Relaxed surfaces of InGa3S5 (R32)

Miller indices refer to the conventional cell with roughly a = 12.9 Å, c = 15.8 Å. A slab's termination, or an adsorbate's site, needn't be the most stable one. Unless it was free, the lattice is the bulk crystal's, which may come from another functional.

A (11-20) slab (24 Ga, 8 In and 40 S atoms), relaxed in r2SCAN+rVV10 with the first 28 atoms held:
72
Lattice="9.423 0 0 0.0042 13.3276 0 0 0 27.7095" pbc="T T F"
S 3.846 4.903 11.531
S 5.581 8.425 11.531
Ga 8.597 1.796 11.68
Ga 0.83 11.532 11.68
S 6.317 2.269 12.135
In 0.002 6.664 12.135
S 3.111 11.058 12.135
S 0.366 3.646 12.273
S 9.061 9.682 12.273
S 0 0 12.833
S 7.193 5.482 13.832
S 2.234 7.846 13.832
In 2.247 1.743 13.877
In 7.18 11.585 13.877
Ga 6.304 3.418 14.211
Ga 3.124 9.909 14.211
S 4.711 0 14.807
S 4.219 3.681 15.117
S 5.208 9.646 15.117
In 4.714 6.664 15.312
S 7.752 2.141 15.5
S 1.675 11.187 15.5
Ga 8.038 5.934 15.857
Ga 1.39 7.393 15.857
S 0.819 5.127 16.035
S 8.608 8.2 16.035
Ga 6.275 0.516 16.319
Ga 3.152 12.812 16.319
S 2.214 1.311 7.029
S 7.35 12 6.993
In 2.42 8.414 7.264
S 4.661 6.678 8.075
In 4.876 0.227 8.226
Ga 3.218 2.864 8.319
Ga 6.238 10.567 8.316
S 5.402 3.166 8.388
S 4.024 10.39 8.487
S 1.706 4.523 8.825
S 7.672 8.82 8.784
Ga 1.354 0.693 9.016
Ga 8.167 12.627 8.998
S 8.626 1.537 9.333
S 0.873 11.776 9.339
Ga 6.25 7.165 9.579
Ga 3.177 6.116 9.651
S 2.02 7.994 10.133
S 7.421 5.399 10.219
S 2.932 1.489 10.439
S 6.56 11.844 10.414
Ga 5.769 3.906 10.545
Ga 3.711 9.453 10.592
Ga 2.083 3.539 10.946
Ga 7.353 9.765 10.926
S 7.44 11.99 16.828
S 1.966 1.301 16.87
Ga 3.651 2.863 17.237
Ga 5.738 10.417 17.24
S 6.558 5.317 17.427
S 2.83 7.971 17.452
Ga 7.292 3.199 17.589
Ga 2.18 10.086 17.607
S 5.542 1.748 18.145
S 3.909 11.569 18.143
Ga 0.925 4.9 18.362
Ga 8.558 8.502 18.356
S 3.107 4.455 18.7
S 6.369 8.884 18.738
S 8.984 3.154 19.031
S 0.434 10.301 18.967
In 9.137 13.04 18.963
S 0.058 6.723 19.489
In 7.206 5.388 20.304

A (10-10) slab (36 Ga, 12 In and 60 S atoms), relaxed in r2SCAN+rVV10 with the first 46 atoms held:
108
Lattice="13.3246 0 0 0 16.3247 0 0 0 27.9249" pbc="T T F"
S 1.336 13.604 11.648
Ga 8.284 15.335 11.577
S 2.762 10.101 11.671
Ga 0.454 9.894 11.827
S 13.187 7.695 11.922
S 6.524 8.63 12.156
Ga 7.117 6.431 12.251
S 7.998 2.721 12.43
S 9.424 6.224 12.408
Ga 1.622 0.989 12.501
S 3.68 0 12.644
S 9.959 10.101 12.717
S 11.627 3.188 12.823
Ga 9.14 12.28 12.984
In 4.92 2.721 13.134
S 1.836 3.188 13.062
Ga 11.248 0.989 13.288
Ga 9.602 4.045 13.251
Ga 7.907 9.486 13.696
S 7.266 15.542 13.654
S 0 0.059 13.962
In 0 5.442 13.962
S 5.964 5.442 13.962
S 0 10.824 13.962
In 3.485 13.604 13.962
S 10.652 13.604 13.962
Ga 7.907 1.397 14.229
S 7.266 11.666 14.271
Ga 11.248 9.894 14.637
Ga 9.602 6.838 14.674
In 4.92 8.162 14.791
S 1.836 7.695 14.863
Ga 9.14 14.928 14.941
S 11.627 7.695 15.102
S 9.959 0.782 15.208
S 3.68 10.883 15.281
Ga 1.622 9.894 15.424
S 9.424 4.659 15.517
S 7.998 8.162 15.495
Ga 7.117 4.452 15.674
S 6.524 2.254 15.769
S 13.187 3.188 16.002
Ga 0.454 0.989 16.098
S 2.762 0.782 16.254
Ga 8.284 11.872 16.348
S 1.336 13.604 16.277
S 1.963 2.294 7.135
S 3.945 5.76 7.492
Ga 2.709 4.111 8.161
S 13.278 14.157 8.329
S 1.32 8.242 8.605
S 2.686 11.789 8.708
S 4.981 8.788 8.926
Ga 2.579 1.348 9.038
S 3.413 15.529 8.969
In 11.781 8.247 9.34
Ga 4.725 6.564 9.433
Ga 2.948 9.582 9.371
Ga 0.576 12.35 9.438
In 7.731 8.579 9.575
S 0.822 4.717 9.662
S 3.968 2.934 9.942
Ga 1.319 15.077 9.861
S 6.773 5.787 10.1
In 9.937 2.634 10.18
S 6.755 0.041 10.28
S 12.455 10.877 10.281
S 0.666 0.885 10.412
Ga 1.339 6.852 10.365
Ga 4.818 15.375 10.849
Ga 3.155 12.32 10.959
S 8.656 13.167 10.987
In 11.492 13.876 11.099
Ga 2.477 4.142 11.163
S 10.32 0.128 11.402
S 3.358 6.311 11.375
S 5.147 13.159 11.36
S 3.358 4.572 16.55
S 10.32 10.755 16.522
S 5.147 14.049 16.565
Ga 2.477 6.741 16.762
In 11.492 13.331 16.826
S 8.656 14.041 16.938
Ga 3.155 14.888 16.966
Ga 4.818 11.832 17.076
S 0.666 9.998 17.513
S 12.455 0.006 17.644
Ga 1.339 4.031 17.559
S 6.755 10.842 17.644
In 9.937 8.249 17.745
S 6.773 5.096 17.825
S 3.968 7.949 17.983
Ga 1.319 12.131 18.064
In 7.731 2.304 18.35
S 0.822 6.166 18.263
Ga 4.725 4.319 18.492
Ga 0.576 14.858 18.487
Ga 2.948 1.301 18.554
In 11.781 2.636 18.584
Ga 2.579 9.535 18.887
S 4.981 2.095 18.999
S 3.413 11.679 18.956
S 2.686 15.419 19.217
S 1.32 2.641 19.32
S 13.278 13.051 19.595
Ga 2.709 6.772 19.764
S 3.945 5.123 20.433
S 1.963 8.589 20.79

A (11-20) slab (24 Ga, 8 In and 40 S atoms), relaxed in r2SCAN+rVV10 with the first 36 atoms held:
72
Lattice="9.423 0 0 0.0042 13.3276 0 0 0 29.1439" pbc="T T F"
S 5.579 1.761 11.531
S 3.848 11.567 11.531
Ga 0.828 4.868 11.68
Ga 8.599 8.46 11.68
In 0 0 12.135
S 3.109 4.395 12.135
S 6.319 8.933 12.135
S 9.059 3.018 12.273
S 0.368 10.31 12.273
S 0.002 6.664 12.833
S 2.232 1.182 13.832
S 7.196 12.146 13.832
In 7.178 4.921 13.877
In 2.249 8.407 13.877
Ga 3.121 3.246 14.211
Ga 6.306 10.082 14.211
S 4.714 6.664 14.807
S 5.206 2.983 15.117
S 4.221 10.345 15.117
In 4.711 0 15.312
S 1.673 4.523 15.5
S 7.754 8.804 15.5
Ga 1.388 0.729 15.857
Ga 8.04 12.598 15.857
S 8.606 1.537 16.035
S 0.822 11.791 16.035
Ga 3.15 6.148 16.319
Ga 6.277 7.18 16.319
S 7.388 5.344 16.961
S 2.039 7.984 16.961
Ga 5.661 3.873 17.175
Ga 3.766 9.455 17.175
S 2.822 1.336 17.461
S 6.605 11.991 17.461
Ga 2.118 3.456 17.552
Ga 7.309 9.871 17.552
S 7.015 5.638 7.201
S 2.412 7.689 7.201
S 4.711 0 8.076
Ga 5.925 4.161 8.428
Ga 3.502 9.167 8.428
S 3.798 3.727 8.544
S 5.63 9.601 8.544
S 7.519 2.364 8.754
S 1.908 10.964 8.754
Ga 7.989 6.097 9.127
Ga 1.438 7.231 9.127
S 0.696 5.072 9.405
S 8.731 8.256 9.405
Ga 6.263 0.566 9.522
Ga 3.164 12.762 9.522
S 1.963 1.163 10.309
S 7.464 12.164 10.309
Ga 3.655 2.674 10.503
Ga 5.772 10.654 10.503
S 6.488 5.275 10.672
S 2.939 8.052 10.672
Ga 7.311 3.163 10.885
Ga 2.117 10.164 10.885
S 3.852 4.927 18.204
S 5.575 8.4 18.204
Ga 8.47 1.889 18.299
Ga 0.957 11.439 18.299
S 6.32 2.338 18.769
In 0.002 6.664 18.789
S 3.107 10.99 18.769
S 0.482 3.543 19.081
S 8.946 9.784 19.081
S 0 0 19.419
In 2.333 1.267 20.249
In 7.094 12.06 20.249
In 4.714 6.664 20.298

A (02-21) slab (24 Ga, 8 In and 40 S atoms), relaxed in r2SCAN+rVV10 with the first 28 atoms held:
72
Lattice="13.3276 0 0 -6.6667 11.5403 0 0 0 26.3604" pbc="T T F"
Ga 3.417 5.195 11.237
S 8.2 2.262 11.397
S -2.271 9.003 11.386
S 2.14 3.268 11.454
Ga 5.934 2.83 11.581
Ga -1.799 11.128 12.332
S 9.645 5.568 12.61
S -0.001 6.151 12.642
S -1.32 2.722 12.857
Ga 0.515 4.001 12.975
In 6.662 5.859 13.054
Ga -3.42 7.794 13.074
S 3.643 11.163 13.082
In 0 0 13.18
S 3.68 6.375 13.18
Ga 8.459 0.937 13.286
In 1.741 8.7 13.306
S 7.843 8.738 13.278
Ga 3.207 2.447 13.386
S 3.018 0.218 13.504
S 5.326 3.075 13.718
S -0.003 11.137 13.75
Ga 10.535 4.009 14.028
Ga -0.518 6.554 14.78
S 1.76 3.488 14.907
S 8.932 2.537 14.974
S -2.143 8.232 14.963
Ga 2.789 5.558 15.123
S 2.991 9.04 7.033
S 6.795 10.074 7.083
S 5.504 6.524 7.388
In 2.526 0.641 7.684
S 7.809 0.997 7.725
Ga 7.033 8.031 7.839
S -2.47 10.045 7.999
Ga 2.579 10.871 8.139
In 7.408 4.643 8.387
Ga 3.856 7.666 8.624
In -0.579 8.143 8.661
Ga 6.173 10.55 9.203
S 11.048 0.462 9.322
S 8.501 7.418 9.358
S 2.353 6.367 9.62
Ga -3.828 9.464 9.65
Ga 7.307 0.692 9.864
S 1.459 10.119 10.225
S -5.262 11.156 10.277
S 5.484 4.623 10.376
S 5.045 8.811 10.379
S 5.091 0.953 10.479
In -1.781 4.948 10.642
Ga 3.61 10.533 10.948
Ga 7.329 8.401 15.434
In 5.131 0.841 15.836
S -1.753 4.878 15.87
S 1.299 7.131 15.863
S 5.112 8.758 15.925
S 12.396 0.949 15.954
Ga 10.229 0.938 16.094
S 7.996 6.311 16.088
Ga -3.106 6.683 16.481
S 4.457 5.199 16.578
S 2.07 11.105 16.876
S -5.141 9.79 17.065
Ga 6.025 10.552 17.195
Ga 4.675 7.109 17.724
Ga 8.088 7.591 18.239
Ga 3.311 9.899 18.349
S -3.072 7.239 18.61
S 2.776 7.854 18.743
S 5.069 10.928 19.158
S 6.267 7.196 19.328

A (21-31) slab (36 Ga, 12 In and 60 S atoms), relaxed in r2SCAN+rVV10 with the first 59 atoms held:
108
Lattice="9.423 0 0 0.0063 21.0722 0 0 0 29.9432" pbc="T T F"
Ga 6.304 4.693 11.899
S 9.061 11.248 12.04
Ga 0.83 13.19 12.063
S 7.193 6.77 12.192
S 2.826 16.441 12.217
S 3.111 12.598 12.345
Ga 3.148 0.294 12.655
S 7.752 3.073 12.718
Ga 5.665 18.937 12.748
S 4.219 4.656 12.841
S 2.234 9.013 12.94
Ga 6.275 1.273 12.982
Ga 2.122 18.423 12.974
S 7.393 20.401 13.01
Ga 8.602 16.598 13.199
S 0.004 14.529 13.725
S 2.037 1.832 13.845
S 6.321 16.903 13.78
In 4.714 7.424 13.97
Ga 3.124 10.851 13.952
S 3.85 19.593 14.039
S 0.819 5.737 14.17
In 7.18 12.546 14.164
Ga 8.038 6.559 14.257
S 0.37 18.166 14.346
Ga 3.764 3.161 14.513
Ga 1.39 7.943 14.718
S 5.208 10.315 14.727
Ga 7.307 3.437 15.002
S 8.608 8.653 15.142
In 0 0 15.169
S 5.579 1.861 15.153
In 2.252 15.853 15.267
S 6.603 5.477 15.586
S 1.675 11.655 15.579
S 4.716 13.905 15.597
Ga 6.308 17.337 16.113
S 9.059 2.819 16.254
Ga 0.828 4.762 16.277
S 2.824 8.012 16.431
S 7.198 19.414 16.406
S 3.109 4.169 16.559
Ga 3.152 12.938 16.869
S 7.756 15.717 16.932
Ga 5.663 10.509 16.962
S 4.223 17.3 17.055
S 2.232 0.584 17.153
Ga 2.12 9.995 17.187
S 7.391 11.972 17.224
Ga 6.279 13.917 17.195
Ga 8.599 8.169 17.413
S 0.002 6.101 17.938
S 6.319 8.475 17.993
S 2.041 14.476 18.059
Ga 3.121 2.423 18.165
In 4.718 20.068 18.183
S 3.848 11.164 18.253
In 7.178 4.117 18.378
S 0.824 18.381 18.384
S 4.647 9.669 6.971
S 7.232 15.119 7.826
S 7.702 11.445 8.416
Ga 6.244 9.646 8.521
S 4.033 12.999 8.487
Ga 6.231 13.23 8.518
S 7.302 7.681 8.622
Ga 3.328 8.968 8.556
S 2.167 17.474 8.682
Ga 5.611 6.446 9.237
S 3.476 6.982 9.495
S 1.916 10.388 9.465
In 4.623 15.706 9.616
S 5.902 4.302 9.696
S 0.858 14.136 9.925
Ga 8.132 15.034 9.877
In 7.26 20.901 10.148
Ga 3.203 18.683 10.204
Ga 3.65 11.632 10.28
Ga 1.373 16.319 10.474
S 5.389 18.679 10.478
In 3.038 3.561 10.612
Ga 7.332 11.622 10.739
S 5.477 10.229 10.774
S 8.623 17.059 10.899
In 0.309 8.513 10.975
S 6.575 13.766 10.968
S 4.755 1.166 11.3
S 1.753 20.04 11.291
S 5.233 2.002 18.545
Ga 8.042 19.143 18.536
S 0.467 9.621 18.617
Ga 3.759 15.891 18.832
Ga 1.296 20.593 18.837
In 2.287 7.128 19.242
S 5.549 14.476 19.322
Ga 7.299 16.024 19.296
S 8.568 0.094 19.496
S 1.774 3.494 19.683
S 6.594 18.05 19.81
In 0.895 12.982 20.17
S 9.068 15.405 20.498
Ga 0.962 17.321 20.528
S 3.147 16.862 20.723
S 2.459 20.907 20.773
Ga 1.492 1.895 21.098
Ga 0.221 20.509 21.65
S 0.022 18.437 22.253
S 0.072 1.44 22.687
